Relaxed surfaces of Sc7Zr11B34HgBi (P3m1)

Miller indices refer to the conventional cell with roughly a = 3.2 Å, c = 68.1 Å. A slab's termination, or an adsorbate's site, needn't be the most stable one. Unless it was free, the lattice is the bulk crystal's, which may come from another functional.

A (10-15) slab (136 B, 4 Bi, 4 Hg, 28 Sc and 44 Zr atoms), relaxed in r2SCAN with the first 125 atoms held:
216
Lattice="3.1692 0 0 1.5846 69.4665 0 0 0 29.7224" pbc="T T F"
B 1.585 55.332 11.782
B 3.169 4.775 11.859
B 1.585 1.085 12.049
Sc 1.585 10.158 12.011
B 1.585 19.208 11.968
Zr 3.169 24.586 12.118
B 3.169 33.602 12.069
B 3.169 15.543 12.163
Zr 1.585 38.996 12.223
B 1.585 48.042 12.179
B 1.585 29.98 12.272
Sc 3.169 53.435 12.332
B 3.169 44.375 12.373
Hg 3.169 63.016 12.397
B 1.585 58.845 12.489
B 3.169 8.256 12.561
Sc 1.585 68.757 12.62
Zr 1.585 13.633 12.711
B 1.585 22.649 12.661
B 1.585 4.592 12.755
Zr 3.169 28.043 12.815
B 3.169 37.087 12.771
B 3.169 19.028 12.865
Sc 1.585 42.475 12.924
B 1.585 51.526 12.881
B 1.585 33.421 12.966
Zr 3.169 56.908 13.032
Bi 3.169 66.047 13.008
B 3.169 47.861 13.076
Zr 3.169 2.674 13.302
B 3.169 11.696 13.254
Zr 1.585 17.091 13.408
B 1.585 26.134 13.364
B 1.585 8.074 13.457
Sc 3.169 31.52 13.516
B 3.169 40.572 13.473
B 3.169 22.468 13.558
Zr 1.585 45.951 13.624
B 1.585 54.97 13.575
B 1.585 36.906 13.668
Sc 3.169 60.281 13.712
B 1.585 0.738 13.845
B 3.169 51.345 13.778
Zr 3.169 6.14 14.001
B 3.169 15.182 13.956
Sc 1.585 20.567 14.108
B 1.585 29.619 14.066
B 1.585 11.515 14.151
Zr 3.169 34.997 14.216
B 3.169 44.013 14.167
B 3.169 25.953 14.26
Zr 1.585 49.408 14.321
B 1.585 58.474 14.281
B 1.585 40.391 14.37
B 1.585 4.233 14.55
B 3.169 54.79 14.472
B 3.169 0.543 14.739
Sc 3.169 9.616 14.701
B 3.169 18.666 14.658
Zr 1.585 24.044 14.809
B 1.585 33.06 14.759
B 1.585 15.001 14.853
Zr 3.169 38.454 14.913
B 3.169 47.499 14.869
B 3.169 29.438 14.963
Sc 1.585 52.892 15.023
B 1.585 43.832 15.064
Hg 1.585 62.474 15.087
B 3.169 58.302 15.18
B 1.585 7.713 15.251
Sc 3.169 68.215 15.311
B 3.169 4.049 15.446
Zr 3.169 13.091 15.401
B 3.169 22.107 15.352
Zr 1.585 27.501 15.506
B 1.585 36.545 15.462
B 1.585 18.485 15.555
Sc 3.169 41.933 15.614
B 3.169 50.984 15.572
B 3.169 32.879 15.656
Zr 1.585 56.366 15.723
Bi 1.585 65.505 15.698
B 1.585 47.318 15.766
B 1.585 11.154 15.944
Zr 1.585 2.132 15.993
B 3.169 7.531 16.148
Zr 3.169 16.549 16.098
B 3.169 25.592 16.054
B 1.585 21.926 16.249
Sc 1.585 30.978 16.206
B 1.585 40.029 16.164
Zr 3.169 45.409 16.315
B 3.169 54.428 16.266
B 3.169 36.364 16.358
Sc 1.585 59.739 16.403
B 3.169 0.196 16.536
B 1.585 50.803 16.468
B 1.585 14.64 16.647
Zr 1.585 5.598 16.691
B 3.169 10.973 16.841
Sc 3.169 20.025 16.799
B 3.169 29.077 16.756
Zr 1.585 34.455 16.907
B 1.585 43.471 16.857
B 1.585 25.411 16.951
Zr 3.169 48.866 17.011
B 3.169 57.932 16.972
B 3.169 39.849 17.061
B 3.169 3.691 17.24
B 1.585 54.248 17.163
B 1.585 18.124 17.349
B 1.585 0.001 17.43
Sc 1.585 9.074 17.392
B 3.169 32.517 17.45
B 3.169 14.459 17.544
Zr 3.169 23.501 17.499
Zr 1.585 37.912 17.604
B 1.585 46.957 17.56
B 1.585 28.896 17.653
Sc 3.169 52.35 17.714
B 3.169 43.29 17.754
Hg 3.169 61.932 17.778
B 3.169 7.171 17.942
B 1.585 57.76 17.87
Sc 1.585 67.673 18.002
B 1.585 52.508 7.882
B 3.169 52.41 8.332
B 3.169 41.567 8.471
B 1.585 41.471 8.92
Zr 1.585 50.374 8.966
B 1.585 30.608 9.064
B 1.585 59.457 9.267
B 3.169 30.512 9.516
Zr 3.169 39.422 9.538
B 3.169 48.653 9.614
B 3.169 19.652 9.656
Sc 1.585 54.008 9.701
B 3.169 59.36 9.742
B 1.585 19.559 10.108
Zr 1.585 28.472 10.136
B 1.585 8.657 10.222
B 1.585 37.693 10.181
B 3.169 52.048 10.193
Sc 3.169 43.073 10.291
B 1.585 48.373 10.349
Zr 1.585 57.393 10.379
B 3.169 8.574 10.679
Zr 3.169 17.515 10.733
B 3.169 26.739 10.773
B 1.585 41.101 10.776
Sc 1.585 32.116 10.877
B 3.169 37.413 10.924
B 3.169 55.493 10.933
Zr 3.169 46.51 10.97
Sc 1.585 60.869 11.045
B 1.585 51.864 11.076
Zr 1.585 6.53 11.31
B 1.585 15.794 11.385
B 3.169 30.149 11.377
B 3.169 1.221 11.51
Sc 3.169 21.16 11.469
B 1.585 26.459 11.516
B 1.585 44.565 11.525
Zr 1.585 35.554 11.556
B 3.169 59.018 11.592
B 3.169 40.911 11.659
Zr 3.169 49.956 11.672
B 1.585 3.508 18.136
Zr 1.585 12.54 18.05
B 1.585 21.587 18.064
B 3.169 17.934 18.197
Zr 3.169 26.944 18.166
B 3.169 36.038 18.206
B 1.585 32.349 18.345
Sc 1.585 41.339 18.253
B 3.169 46.705 18.337
Zr 3.169 55.868 18.374
Zr 3.169 1.583 18.636
B 3.169 10.633 18.648
Bi 3.169 64.913 18.749
B 1.585 6.977 18.791
Zr 1.585 15.989 18.753
B 1.585 25.085 18.798
Sc 3.169 30.382 18.845
B 3.169 21.397 18.947
B 1.585 35.759 18.949
Zr 1.585 44.984 18.989
B 1.585 53.911 19.036
Sc 3.169 59.203 19.089
B 3.169 69.171 19.252
Zr 3.169 5.03 19.352
B 3.169 14.125 19.376
Sc 1.585 19.426 19.432
B 1.585 10.447 19.53
B 3.169 24.806 19.541
B 3.169 53.831 19.516
Zr 3.169 34.026 19.586
B 3.169 42.94 19.614
B 1.585 3.156 19.983
Sc 3.169 8.474 20.022
B 1.585 13.844 20.112
B 1.585 42.847 20.067
B 1.585 68.951 20.099
Zr 1.585 23.076 20.184
B 1.585 31.985 20.206
B 3.169 2.845 20.715
B 3.169 31.89 20.658
Hg 1.585 61.409 20.667
Zr 3.169 12.118 20.756
B 3.169 21.028 20.802
Sc 3.169 67.239 20.863
Zr 1.585 1.135 21.294
B 1.585 20.931 21.251
B 1.585 10.08 21.388
B 3.169 9.982 21.837
Bi 1.585 64.699 21.878

A (10-15) slab (136 B, 4 Bi, 4 Hg, 28 Sc and 44 Zr atoms), relaxed in r2SCAN with the first 141 atoms held:
216
Lattice="3.1692 0 0 1.5846 69.4665 0 0 0 30.6775" pbc="T T F"
Sc 1.585 53.977 11.74
B 1.585 44.917 11.781
B 3.169 59.387 11.897
B 1.585 8.798 11.968
Zr 3.169 14.175 12.119
B 3.169 23.191 12.069
B 3.169 5.134 12.163
Zr 1.585 28.585 12.223
B 1.585 37.629 12.179
B 1.585 19.57 12.273
Sc 3.169 43.017 12.331
B 3.169 52.068 12.289
B 3.169 33.963 12.373
Zr 1.585 57.45 12.44
B 1.585 48.403 12.483
Zr 1.585 3.217 12.71
B 1.585 12.239 12.662
Zr 3.169 17.633 12.816
B 3.169 26.676 12.771
B 3.169 8.616 12.865
Sc 1.585 32.062 12.924
B 1.585 41.114 12.881
B 1.585 23.01 12.966
Zr 3.169 46.493 13.032
B 3.169 55.513 12.983
B 3.169 37.448 13.076
Sc 1.585 60.824 13.12
B 1.585 51.887 13.186
B 3.169 1.28 13.253
Zr 1.585 6.682 13.409
B 1.585 15.724 13.364
Sc 3.169 21.11 13.516
B 3.169 30.161 13.474
B 3.169 12.058 13.559
Zr 1.585 35.539 13.624
B 1.585 44.555 13.575
B 1.585 26.495 13.668
Zr 3.169 49.95 13.729
B 3.169 59.016 13.689
B 3.169 40.933 13.778
B 1.585 55.332 13.88
B 3.169 4.775 13.957
B 1.585 1.085 14.147
Sc 1.585 10.158 14.109
B 1.585 19.208 14.066
Zr 3.169 24.586 14.217
B 3.169 33.602 14.167
B 3.169 15.543 14.261
Zr 1.585 38.996 14.321
B 1.585 48.042 14.277
B 1.585 29.98 14.37
Sc 3.169 53.435 14.431
B 3.169 44.375 14.471
Hg 3.169 63.016 14.495
B 1.585 58.845 14.588
B 3.169 8.256 14.659
Sc 1.585 68.757 14.719
Zr 1.585 13.633 14.809
B 1.585 22.649 14.76
B 1.585 4.592 14.854
Zr 3.169 28.043 14.913
B 3.169 37.087 14.869
B 3.169 19.028 14.963
Sc 1.585 42.475 15.022
B 1.585 51.526 14.979
B 1.585 33.421 15.064
Zr 3.169 56.908 15.131
Bi 3.169 66.047 15.106
B 3.169 47.861 15.174
Zr 3.169 2.674 15.401
B 3.169 11.696 15.352
Zr 1.585 17.091 15.506
B 1.585 26.134 15.462
B 1.585 8.074 15.555
Sc 3.169 31.52 15.614
B 3.169 40.572 15.572
B 3.169 22.468 15.656
Zr 1.585 45.951 15.722
B 1.585 54.97 15.674
B 1.585 36.906 15.766
Sc 3.169 60.281 15.811
B 1.585 0.738 15.944
B 3.169 51.345 15.876
Zr 3.169 6.14 16.099
B 3.169 15.182 16.055
B 1.585 11.515 16.249
Sc 1.585 20.567 16.207
B 1.585 29.619 16.164
Zr 3.169 34.997 16.315
B 3.169 44.013 16.265
B 3.169 25.953 16.359
Zr 1.585 49.408 16.419
B 1.585 58.474 16.38
B 1.585 40.391 16.469
B 1.585 4.233 16.648
B 3.169 54.79 16.57
B 3.169 0.543 16.838
Sc 3.169 9.616 16.8
B 3.169 18.666 16.757
Zr 1.585 24.044 16.907
B 1.585 33.06 16.858
B 1.585 15.001 16.952
Zr 3.169 38.454 17.011
B 3.169 47.499 16.968
B 3.169 29.438 17.061
Sc 1.585 52.892 17.121
B 1.585 43.832 17.162
Hg 1.585 62.474 17.186
B 1.585 7.713 17.349
B 3.169 58.302 17.278
Sc 3.169 68.215 17.409
B 3.169 4.049 17.544
Zr 3.169 13.091 17.5
B 3.169 22.107 17.45
Zr 1.585 27.501 17.604
B 1.585 36.545 17.56
B 1.585 18.485 17.654
Sc 3.169 41.933 17.712
B 3.169 50.984 17.67
B 3.169 32.879 17.754
Zr 1.585 56.366 17.821
Bi 1.585 65.505 17.796
B 1.585 47.318 17.865
B 1.585 11.154 18.043
Zr 1.585 2.132 18.091
B 3.169 7.531 18.246
Zr 3.169 16.549 18.197
B 3.169 25.592 18.152
B 1.585 21.926 18.347
Sc 1.585 30.978 18.305
Zr 3.169 45.409 18.413
B 3.169 54.428 18.364
B 3.169 36.364 18.457
Sc 1.585 59.739 18.501
B 3.169 0.196 18.634
B 1.585 50.803 18.567
B 1.585 14.64 18.745
Zr 1.585 5.598 18.79
B 3.169 10.973 18.94
Sc 3.169 20.025 18.897
B 1.585 43.471 18.956
B 1.585 42.093 7.881
B 3.169 41.994 8.332
B 3.169 31.155 8.471
B 1.585 31.059 8.92
Zr 1.585 39.957 8.965
B 1.585 20.197 9.065
B 1.585 48.981 9.205
B 3.169 20.102 9.517
Zr 3.169 29.011 9.538
B 3.169 38.239 9.613
B 3.169 9.243 9.655
Sc 1.585 43.588 9.699
B 3.169 48.862 9.697
B 1.585 52.529 9.924
B 1.585 9.15 10.108
Zr 1.585 18.061 10.136
B 1.585 27.281 10.18
B 3.169 41.632 10.19
Sc 3.169 32.661 10.29
B 1.585 37.961 10.351
Zr 1.585 46.951 10.377
B 3.169 52.452 10.421
Zr 3.169 7.109 10.731
B 3.169 16.329 10.772
B 1.585 30.69 10.776
Sc 1.585 21.706 10.877
B 3.169 27.002 10.923
B 3.169 45.069 10.934
Zr 3.169 36.097 10.97
Zr 1.585 50.458 11.022
B 1.585 41.449 11.075
B 1.585 5.4 11.383
B 3.169 19.739 11.377
B 1.585 59.475 11.353
Sc 3.169 10.749 11.47
B 1.585 16.048 11.515
B 1.585 34.152 11.525
Zr 1.585 25.144 11.557
B 3.169 48.539 11.575
B 3.169 30.5 11.659
Zr 3.169 39.544 11.672
B 1.585 25.346 18.927
Zr 1.585 34.596 19.007
Zr 3.169 48.897 19.017
B 3.169 57.948 19.081
B 1.585 54.25 19.252
B 3.169 3.689 19.416
Sc 1.585 9.026 19.44
B 1.585 -0.006 19.529
B 3.169 14.389 19.523
B 3.169 43.374 19.491
Zr 3.169 23.63 19.584
B 3.169 32.561 19.634
Sc 3.169 52.307 19.758
Hg 3.169 61.917 19.937
B 1.585 57.81 19.955
B 1.585 32.476 20.097
Sc 1.585 67.589 20.091
B 1.585 3.367 20.162
Zr 1.585 12.668 20.174
B 1.585 21.605 20.228
Zr 3.169 55.868 20.468
B 3.169 21.524 20.693
Zr 3.169 1.597 20.791
B 3.169 10.625 20.801
Bi 3.169 64.887 20.944
B 1.585 53.892 21.11
Sc 3.169 59.202 21.199
B 1.585 10.533 21.254
B 3.169 69.098 21.311
B 3.169 53.799 21.574
B 1.585 68.834 22.052
Hg 1.585 61.374 22.804
Sc 3.169 67.431 23.059
Bi 1.585 64.823 24.039

A (10-17) slab (136 B, 4 Bi, 4 Hg, 28 Sc and 44 Zr atoms), relaxed in r2SCAN with the first 135 atoms held:
216
Lattice="3.1692 0 0 1.5846 70.7558 0 0 0 30.1648" pbc="T T F"
B 3.169 12.335 11.733
B 3.169 52.823 11.749
B 1.585 16.005 11.818
B 1.585 56.453 11.822
Zr 3.169 39.883 11.9
B 1.585 23.301 11.975
Sc 1.585 10.399 12.138
B 3.169 26.971 12.06
Zr 1.585 50.85 12.143
B 3.169 34.267 12.217
B 1.585 37.937 12.302
Sc 3.169 21.364 12.379
Sc 3.169 61.738 12.363
B 1.585 4.792 12.457
B 3.169 8.46 12.541
B 1.585 45.234 12.46
B 3.169 48.905 12.545
Sc 1.585 32.33 12.621
B 3.169 15.757 12.698
B 3.169 56.205 12.703
B 1.585 19.426 12.783
B 1.585 59.892 12.793
Zr 3.169 2.839 12.856
B 1.585 26.722 12.94
Sc 3.169 43.298 12.864
B 3.169 30.392 13.025
Zr 1.585 13.81 13.1
Sc 1.585 54.271 13.108
B 3.169 37.689 13.183
B 1.585 0.867 13.25
Zr 3.169 24.777 13.342
B 1.585 41.358 13.267
B 1.585 8.21 13.421
B 1.585 48.656 13.425
B 3.169 11.838 13.494
B 3.169 52.326 13.51
Zr 1.585 35.743 13.584
B 3.169 19.178 13.664
B 1.585 22.804 13.736
B 3.169 59.653 13.676
Zr 3.169 6.241 13.816
Zr 3.169 46.71 13.827
B 1.585 30.144 13.906
Hg 1.585 63.82 13.901
B 3.169 33.77 13.978
B 3.169 0.604 14.127
Zr 1.585 17.205 14.058
B 3.169 41.11 14.148
Zr 1.585 57.681 14.07
B 1.585 4.298 14.218
B 1.585 44.737 14.221
Zr 3.169 28.171 14.3
B 1.585 11.589 14.374
B 1.585 52.078 14.39
B 3.169 15.26 14.459
Zr 1.585 39.137 14.542
B 3.169 55.708 14.464
B 3.169 22.556 14.617
Sc 3.169 69.527 14.56
B 1.585 26.226 14.701
Bi 1.585 66.795 14.74
Sc 3.169 9.654 14.779
Zr 3.169 50.105 14.784
B 1.585 33.522 14.859
B 3.169 37.192 14.944
Sc 1.585 20.619 15.021
Sc 1.585 60.993 15.004
B 3.169 4.047 15.098
B 3.169 44.489 15.101
B 1.585 7.715 15.182
B 1.585 48.16 15.186
B 1.585 15.012 15.34
Sc 3.169 31.584 15.263
B 1.585 55.46 15.345
B 3.169 18.681 15.425
B 3.169 59.147 15.434
Zr 1.585 2.093 15.498
Sc 1.585 42.553 15.505
B 3.169 25.977 15.582
Zr 3.169 13.065 15.741
B 1.585 29.647 15.667
Sc 3.169 53.526 15.749
B 1.585 36.943 15.824
B 3.169 0.121 15.892
B 3.169 40.613 15.909
Zr 1.585 24.031 15.984
B 3.169 7.465 16.063
B 1.585 11.093 16.136
B 3.169 47.911 16.067
Zr 3.169 34.998 16.226
B 1.585 51.581 16.151
B 1.585 18.432 16.305
B 1.585 58.908 16.317
B 3.169 22.059 16.378
Zr 1.585 5.496 16.458
B 3.169 29.398 16.547
Zr 1.585 45.965 16.468
Hg 3.169 63.075 16.542
B 1.585 33.025 16.62
Zr 3.169 16.46 16.699
Zr 3.169 56.936 16.712
B 1.585 40.365 16.789
B 3.169 70.615 16.768
B 3.169 3.552 16.86
Zr 1.585 27.426 16.941
B 3.169 43.992 16.862
B 3.169 10.844 17.016
B 3.169 51.332 17.032
B 1.585 14.515 17.101
B 1.585 54.962 17.105
Zr 3.169 38.392 17.183
Sc 1.585 68.782 17.202
B 1.585 21.81 17.258
B 3.169 25.48 17.343
Sc 1.585 8.909 17.421
Zr 1.585 49.359 17.426
Bi 3.169 66.05 17.382
B 3.169 32.777 17.5
B 1.585 36.447 17.585
Sc 3.169 60.248 17.646
B 1.585 3.301 17.74
Sc 3.169 19.873 17.662
B 1.585 43.743 17.743
B 3.169 6.969 17.824
B 3.169 47.415 17.828
Sc 1.585 30.839 17.904
B 3.169 14.266 17.982
B 3.169 54.714 17.986
Zr 3.169 1.348 18.139
Sc 3.169 41.807 18.147
B 1.585 58.402 18.076
B 1.585 25.232 18.223
Zr 1.585 12.32 18.383
Sc 1.585 52.78 18.391
B 3.169 36.198 18.466
B 1.585 20.791 7.877
B 3.169 31.759 8.119
B 3.169 20.661 8.318
B 1.585 42.73 8.355
B 1.585 31.629 8.56
B 3.169 53.69 8.596
Zr 1.585 18.58 8.792
B 3.169 42.6 8.796
Zr 3.169 29.545 9.034
B 1.585 53.558 9.038
B 3.169 16.812 9.307
Zr 1.585 40.51 9.257
Sc 3.169 11.068 9.55
B 1.585 27.779 9.547
Zr 3.169 51.479 9.505
Sc 1.585 22.159 9.801
B 3.169 38.737 9.765
B 1.585 16.476 10.019
Sc 3.169 33.126 10.043
B 1.585 49.702 10.009
B 1.585 9.321 10.058
B 3.169 20.157 10.142
B 3.169 27.443 10.26
Sc 1.585 44.094 10.283
B 1.585 31.123 10.384
Zr 3.169 14.564 10.485
B 1.585 38.402 10.486
Sc 3.169 55.046 10.522
B 3.169 60.484 10.482
B 3.169 42.092 10.618
Zr 1.585 25.536 10.738
B 3.169 49.37 10.729
B 3.169 8.96 10.756
B 1.585 12.57 10.888
B 1.585 53.059 10.869
B 1.585 19.903 11.007
Zr 3.169 36.501 10.977
B 1.585 60.357 10.959
B 3.169 23.554 11.143
Zr 1.585 6.96 11.171
B 3.169 30.869 11.249
Zr 1.585 47.469 11.22
B 1.585 34.519 11.386
Zr 3.169 17.955 11.457
B 1.585 41.835 11.484
Zr 3.169 58.361 11.455
B 3.169 45.487 11.629
B 3.169 5.176 11.691
Zr 1.585 28.921 11.7
B 1.585 6.579 18.578
Zr 3.169 23.428 18.638
B 1.585 47.109 18.58
B 3.169 70.158 18.565
B 3.169 10.359 18.889
Zr 1.585 34.395 18.88
B 3.169 58.215 18.944
Zr 3.169 4.803 19.107
B 1.585 21.351 19.109
Zr 3.169 45.35 19.106
Hg 1.585 62.311 19.24
Zr 1.585 56.247 19.317
B 1.585 10.204 19.363
B 3.169 32.317 19.351
B 1.585 69.876 19.424
B 1.585 2.797 19.575
B 3.169 21.231 19.562
B 1.585 43.282 19.594
B 1.585 32.197 19.804
B 3.169 54.244 19.828
Sc 3.169 67.961 19.833
B 3.169 43.166 20.052
B 3.169 2.423 20.296
B 1.585 54.129 20.298
Sc 1.585 59.506 20.289
Bi 1.585 65.198 20.466
Zr 1.585 0.619 20.799
B 1.585 69.374 21.175
B 3.169 69.05 21.89
Hg 3.169 61.551 22.056
Sc 1.585 67.569 22.781
Bi 3.169 64.89 23.548

A (01-16) slab (136 B, 4 Bi, 4 Hg, 28 Sc and 44 Zr atoms), relaxed in r2SCAN with the first 116 atoms held:
216
Lattice="3.1692 0 0 0 70.0604 0 0 0 29.0671" pbc="T T F"
Sc 1.585 25.017 11.705
B 0 52.33 11.689
B 1.585 55.999 11.743
B 0 4.997 11.84
B 1.585 8.674 11.892
Sc 0 35.984 11.877
B 1.585 63.318 11.855
B 1.585 15.97 12.01
Sc 1.585 46.953 12.048
B 0 19.641 12.064
B 0 26.937 12.182
B 1.585 30.608 12.236
Sc 0 57.928 12.218
Zr 0 10.604 12.367
B 1.585 37.905 12.353
B 0 41.575 12.407
Zr 1.585 21.569 12.539
B 0 48.873 12.525
B 1.585 52.544 12.578
B 1.585 5.198 12.733
Zr 0 32.536 12.71
B 1.585 59.845 12.695
B 0 63.543 12.742
Bi 0 0.874 12.837
B 1.585 12.558 12.835
B 0 16.185 12.9
Zr 1.585 43.504 12.882
B 0 23.525 13.007
B 1.585 27.152 13.071
Zr 0 54.473 13.053
Zr 0 7.168 13.198
B 1.585 34.493 13.179
B 0 38.12 13.243
Sc 1.585 65.362 13.244
Zr 1.585 18.141 13.368
B 0 45.461 13.35
B 1.585 49.088 13.414
Zr 0 29.108 13.539
B 1.585 56.43 13.521
B 0 60.06 13.584
Hg 0 67.93 13.564
B 1.585 9.107 13.67
B 0 12.772 13.725
Zr 1.585 40.076 13.711
B 0 20.071 13.842
B 1.585 23.741 13.896
Zr 0 51.045 13.882
Sc 0 3.813 14.009
B 1.585 31.038 14.014
B 0 34.708 14.068
Zr 1.585 62.017 14.053
Sc 1.585 14.696 14.201
B 0 42.005 14.186
B 1.585 45.676 14.239
Sc 0 25.662 14.373
B 1.585 52.975 14.357
B 0 56.645 14.41
B 1.585 5.642 14.508
Sc 1.585 36.629 14.545
B 0 63.963 14.523
B 0 9.319 14.56
B 0 16.615 14.678
B 1.585 20.286 14.732
Sc 0 47.599 14.716
B 1.585 27.582 14.85
B 0 31.253 14.903
Sc 1.585 58.573 14.885
Zr 1.585 11.249 15.035
B 0 38.55 15.021
B 1.585 42.22 15.075
Zr 0 22.215 15.207
B 1.585 49.518 15.193
B 0 53.189 15.246
B 0 5.843 15.401
Zr 1.585 33.182 15.378
B 0 60.49 15.363
B 1.585 64.188 15.41
Bi 1.585 1.519 15.505
B 0 13.203 15.503
Zr 0 44.149 15.55
B 1.585 16.83 15.568
B 1.585 24.171 15.675
B 0 27.797 15.739
Zr 1.585 55.118 15.721
B 0 35.138 15.846
Zr 1.585 7.813 15.866
B 1.585 38.765 15.911
Sc 0 66.007 15.911
Zr 0 18.786 16.036
B 1.585 46.106 16.018
B 0 49.733 16.082
Zr 1.585 29.753 16.207
B 0 57.075 16.189
Hg 1.585 68.575 16.232
B 0 9.752 16.338
B 1.585 60.705 16.252
B 1.585 13.417 16.393
Zr 0 40.721 16.379
B 1.585 20.716 16.51
Zr 1.585 51.69 16.55
B 0 24.386 16.564
Sc 1.585 4.458 16.677
B 0 31.683 16.682
B 1.585 35.353 16.736
Zr 0 62.662 16.72
Sc 0 15.341 16.869
B 1.585 42.651 16.853
B 0 46.321 16.907
Sc 1.585 26.307 17.041
B 0 53.62 17.024
B 1.585 57.29 17.078
B 0 6.287 17.176
B 1.585 9.965 17.228
Sc 0 37.274 17.212
B 1.585 64.609 17.191
B 1.585 17.26 17.346
B 1.585 11.468 7.845
B 0 22.396 8.033
Zr 1.585 16.911 8.126
B 1.585 33.361 8.205
B 0 11.593 8.317
Zr 0 27.866 8.299
B 0 44.33 8.377
B 1.585 22.491 8.492
Zr 1.585 38.834 8.47
B 1.585 7.922 8.649
B 0 18.623 8.627
Zr 0 49.804 8.641
B 1.585 55.341 8.558
B 0 33.456 8.664
B 1.585 29.579 8.797
B 1.585 44.425 8.836
Sc 1.585 13.559 8.898
B 0 40.546 8.969
B 0 55.427 9.01
Sc 0 24.493 9.081
B 1.585 51.515 9.139
B 0 8.041 9.15
Sc 1.585 35.459 9.253
B 0 15.409 9.397
B 1.585 18.94 9.376
Sc 0 46.429 9.424
B 1.585 4.374 9.543
B 0 29.9 9.547
Sc 1.585 57.504 9.544
B 1.585 26.356 9.568
Zr 1.585 10.019 9.696
B 0 37.323 9.74
B 1.585 40.868 9.719
Zr 0 20.865 9.852
B 1.585 48.293 9.911
B 0 51.843 9.885
B 0 4.488 10.025
Zr 1.585 31.827 10.022
B 0 11.995 10.168
B 1.585 15.603 10.247
Zr 0 42.795 10.193
B 0 59.187 10.231
B 1.585 22.904 10.339
B 0 26.558 10.419
Zr 1.585 53.768 10.357
Zr 1.585 6.503 10.527
B 0 33.869 10.511
B 1.585 37.525 10.59
B 1.585 44.838 10.681
Zr 0 17.495 10.771
B 0 48.495 10.761
Zr 1.585 28.456 10.941
B 0 55.819 10.854
B 1.585 59.479 10.923
B 0 8.471 11
B 1.585 12.174 11.052
Zr 0 39.424 11.112
B 1.585 19.412 11.185
B 0 23.105 11.219
Zr 1.585 50.397 11.283
Sc 1.585 3.079 11.408
B 0 30.376 11.356
B 1.585 34.071 11.39
Zr 0 61.469 11.366
Sc 0 14.067 11.536
B 1.585 41.344 11.528
B 0 45.04 11.561
B 0 21.056 17.298
Sc 1.585 48.141 17.356
B 1.585 32.023 17.469
Zr 0 11.881 17.621
B 0 28.245 17.609
B 0 42.986 17.641
Sc 0 59.234 17.578
Zr 1.585 22.789 17.793
B 1.585 39.212 17.78
B 1.585 53.959 17.81
B 0 17.387 17.876
B 0 50.131 17.936
B 1.585 6.509 18.042
Zr 0 33.756 17.964
B 1.585 28.364 18.089
Zr 1.585 44.712 18.136
B 1.585 61.185 18.055
B 0 64.847 18.076
B 0 39.332 18.26
Zr 0 55.693 18.308
Zr 0 8.473 18.448
B 1.585 50.229 18.404
Bi 0 2.273 18.543
Sc 1.585 66.711 18.541
B 0 61.528 18.819
Hg 0 69.235 19.065
Zr 1.585 63.278 19.402
Sc 0 5.271 19.458
B 0 65.292 19.834
B 1.585 65.599 20.574
Sc 0 67.038 21.442
Bi 1.585 3.46 21.462
Hg 1.585 69.647 21.945
